Relaxed structures: In0.875Ga0.125As/In0.25Al0.75As0.5625Sb0.4375 on In0.75Al0.25As(001)

Each layer is strained to the substrate's lattice, and an alloy is one quasirandom cell.

Bulk In0.875Ga0.125As, strained in its (001) plane (16 As, 2 Ga and 14 In atoms), relaxed in r2SCAN+rVV10:
32
Lattice="8.4584 0 0 0 8.4584 0 0 0 12.1754" pbc="T T T"
Ga 4.252 4.249 0.73
In 8.444 4.249 0.733
In 4.246 8.44 0.732
In 8.44 8.435 0.732
As 2.216 4.243 2.163
As 6.248 4.229 2.192
As 6.344 0.001 2.283
As 2.113 8.451 2.254
In 2.133 2.139 3.775
In 6.326 2.137 3.783
In 2.132 6.324 3.769
In 6.326 6.322 3.776
As 8.449 2.124 5.327
As 0 6.334 5.298
As 4.228 6.344 5.327
As 4.239 2.115 5.356
In 4.251 4.247 6.878
In 8.435 4.246 6.871
In 4.248 8.44 6.884
In 8.434 8.44 6.878
As 2.122 0.001 8.4
As 2.113 4.229 8.37
As 6.343 4.326 8.462
As 6.33 8.358 8.49
In 2.138 2.132 9.922
In 6.324 2.13 9.92
In 2.133 6.326 9.921
Ga 6.325 6.323 9.923
As 8.361 6.341 11.326
As 0.002 2.112 11.415
As 4.324 6.25 11.414
As 4.232 2.213 11.503

Bulk In0.25Al0.75As0.5625Sb0.4375, strained in its (001) plane (12 Al, 9 As, 4 In and 7 Sb atoms), relaxed in r2SCAN+rVV10:
32
Lattice="8.4584 0 0 0 8.4584 0 0 0 11.9292" pbc="T T T"
In 4.352 0.108 0.716
Al 4.278 4.148 0.807
In 8.324 8.446 0.84
Al 8.429 4.233 0.927
As 2.147 4.274 2.183
As 6.325 4.193 2.277
Sb 2.153 8.388 2.371
As 6.291 0.028 2.473
Al 6.257 6.295 3.657
Al 6.337 2.157 3.753
Al 2.227 6.174 3.77
In 2.089 2.24 3.878
As 4.289 6.203 5.134
As 4.365 2.227 5.208
Sb 8.423 6.319 5.215
As 8.292 2.14 5.282
Al 4.367 4.227 6.615
In 4.319 8.435 6.597
Al 8.328 0.108 6.706
Al 8.314 4.128 6.72
Sb 2.144 4.192 8.086
As 6.305 4.21 8.135
As 6.391 0.034 8.243
Sb 2.053 0.052 8.219
Al 6.352 6.308 9.474
Al 6.262 2.175 9.594
Al 2.1 6.306 9.66
Al 2.242 2.173 9.787
As 4.307 2.251 11.133
Sb 8.39 6.224 11.139
Sb 4.291 6.254 11.113
Sb 8.426 2.226 11.157

A superlattice of the two layers (17 Al, 39 As, 3 Ga, 28 In and 9 Sb atoms), relaxed in r2SCAN:
96
Lattice="8.4584 0 0 0 8.4584 0 0 0 36.1553" pbc="T T T"
In 4.237 8.435 0.624
In 8.451 0.048 0.678
Ga 4.27 4.22 0.708
In 8.425 4.176 0.781
As 2.232 4.197 2.148
As 2.129 0.022 2.199
As 6.228 4.226 2.214
As 6.329 8.448 2.212
In 2.133 6.326 3.706
In 2.157 2.123 3.786
In 6.308 2.107 3.761
In 6.325 6.34 3.758
As 8.443 2.115 5.301
As 0.011 6.336 5.266
As 4.216 6.348 5.3
As 4.25 2.106 5.372
In 8.435 4.245 6.849
In 4.251 4.257 6.874
In 4.248 8.427 6.883
In 8.437 8.436 6.86
As 2.118 0 8.389
As 2.109 4.23 8.371
As 6.349 4.331 8.463
As 6.336 8.356 8.48
In 2.135 2.123 9.92
In 6.328 2.124 9.921
In 2.132 6.337 9.92
Ga 6.331 6.333 9.927
As 8.364 6.367 11.334
As 0.005 2.093 11.429
As 4.324 6.271 11.417
As 4.229 2.195 11.505
Ga 4.245 4.251 12.877
In 8.457 4.257 12.882
In 4.251 8.442 12.96
In 8.437 8.434 12.966
As 6.249 4.234 14.308
As 2.219 4.267 14.317
As 6.343 0.007 14.543
As 2.117 8.442 14.504
In 2.127 2.187 15.949
In 6.337 2.211 15.972
In 2.145 6.289 16.008
In 6.317 6.26 15.96
As 0.003 2.255 17.528
As 4.232 2.264 17.533
As 8.434 6.208 17.508
As 4.259 6.23 17.574
In 4.32 0.036 18.923
In 8.363 8.449 18.912
Al 4.245 4.23 19.017
Al 8.446 4.247 18.997
As 6.354 4.213 20.396
As 2.11 4.303 20.352
As 6.338 0.023 20.583
Sb 2.117 8.38 20.553
Al 6.286 6.298 21.797
Al 6.35 2.164 21.871
In 2.082 2.256 22.022
Al 2.197 6.174 21.953
As 4.373 2.228 23.336
As 4.298 6.207 23.267
As 8.287 2.143 23.429
Sb 8.411 6.322 23.401
In 4.319 8.438 24.742
Al 4.369 4.227 24.756
Al 8.324 0.118 24.864
Al 8.309 4.121 24.88
Sb 2.144 4.189 26.242
As 6.303 4.205 26.29
As 6.39 0.036 26.395
Sb 2.051 0.053 26.374
Al 6.357 6.307 27.624
Al 6.267 2.171 27.749
Al 2.091 6.306 27.819
Al 2.235 2.17 27.947
As 4.311 2.244 29.273
Sb 8.418 2.215 29.336
Sb 8.381 6.228 29.313
Sb 4.295 6.252 29.253
In 4.361 0.105 30.785
Al 4.284 4.141 30.866
Al 8.414 4.231 31.03
In 8.306 8.441 30.974
As 2.17 4.264 32.232
As 6.291 4.188 32.383
Sb 2.179 8.382 32.45
As 6.251 0.027 32.605
Al 2.285 6.149 33.818
Al 6.199 6.277 33.787
In 2.13 2.247 33.941
Al 6.301 2.168 33.895
Sb 0.008 6.288 35.161
As 8.333 2.158 35.292
As 4.249 6.185 35.321
As 4.331 2.239 35.397
